Relaxed crystal structures

CaCoIn5 (P4/mmm), relaxed in r2SCAN:
{"group": "P4/mmm", "cell": {"a": 4.585, "c": 7.514}, "sites": [["Ca", "1a", 0, 0, 0], ["Co", "1b", 0, 0, 0.5], ["In", "1c", 0.5, 0.5, 0], ["In", "4i", 0, 0.5, 0.3067]]}

CaCoIn5 (P4/mmm), relaxed in PBEsol:
{"group": "P4/mmm", "cell": {"a": 4.523, "c": 7.478}, "sites": [["Ca", "1a", 0, 0, 0], ["Co", "1b", 0, 0, 0.5], ["In", "1c", 0.5, 0.5, 0], ["In", "4i", 0, 0.5, 0.3075]]}

CoIn2 (Fm-3m), relaxed in r2SCAN:
{"group": "Fm-3m", "cell": {"a": 6.222}, "sites": [["Co", "4a", 0, 0, 0], ["In", "8c", 0.25, 0.25, 0.25]]}

CoIn2 (Fm-3m), relaxed in PBEsol:
{"group": "Fm-3m", "cell": {"a": 6.109}, "sites": [["Co", "4a", 0, 0, 0], ["In", "8c", 0.25, 0.25, 0.25]]}
